Relaxed point defects in Cu2CoAlBe8 (R3m)

Each is one defect in a periodic cell, named by the atoms that it adds and removes. Nearby atoms may have rearranged, and its site needn't be the most stable one. Unless it was free, the lattice is the bulk crystal's, which may come from another functional.

One interstitial H atom (Al4Be32Co4Cu8H), relaxed in r2SCAN with the lattice free:
49
Lattice="-4.2221 -7.3128 0 -0.0011 -4.8746 -6.9185 0.0016 -24.377 -13.8341" pbc="T T T"
Be -2.106 -28.025 -17.744
Be -0.007 -24.387 -17.744
Al -0.001 -26.816 -17.35
Be -3.18 -28.647 -15.991
Be -2.111 -26.802 -16.003
Be -1.068 -24.994 -16.003
Be -0.005 -23.147 -15.991
Cu -4.221 -26.811 -14.729
Cu -2.115 -23.164 -14.729
Be -2.088 -25.61 -14.277
Be -0.002 -21.939 -14.263
Cu -2.115 -20.72 -13.829
Be -3.126 -26.292 -12.549
H -3.562 -24.76 -12.461
Be -2.017 -24.371 -12.549
Be -3.151 -22.529 -12.549
Be -1.066 -22.536 -12.544
Be -0.018 -20.72 -12.544
Be -1.066 -18.918 -12.549
Co -2.113 -20.721 -11.181
Co -0.016 -17.056 -11.143
Be -4.218 -19.506 -10.835
Be -2.115 -15.844 -10.832
Al -2.118 -18.285 -10.436
Al -0.002 -14.622 -10.436
Be -3.154 -20.12 -9.088
Be -3.182 -16.458 -9.082
Be -1.053 -16.458 -9.065
Be -2.117 -14.613 -9.082
Be -1.074 -12.809 -9.097
Be -0.001 -10.951 -9.097
Cu -4.222 -14.628 -7.82
Cu -2.133 -10.959 -7.824
Be -2.114 -13.409 -7.352
Be -0.002 -9.75 -7.352
Cu -0.064 -12.154 -7.024
Cu -4.216 -12.189 -6.916
Cu -2.109 -8.54 -6.916
Be -3.174 -14.021 -5.631
Be -2.131 -12.182 -5.632
Be -3.171 -10.36 -5.63
Be -1.073 -10.349 -5.632
Be -0.002 -8.526 -5.631
Be -1.039 -6.715 -5.632
Co -2.116 -8.529 -4.266
Co -0.007 -4.876 -4.266
Al -2.1 -6.103 -3.5
Be -3.16 -7.932 -2.164
Be -1.045 -4.27 -2.164
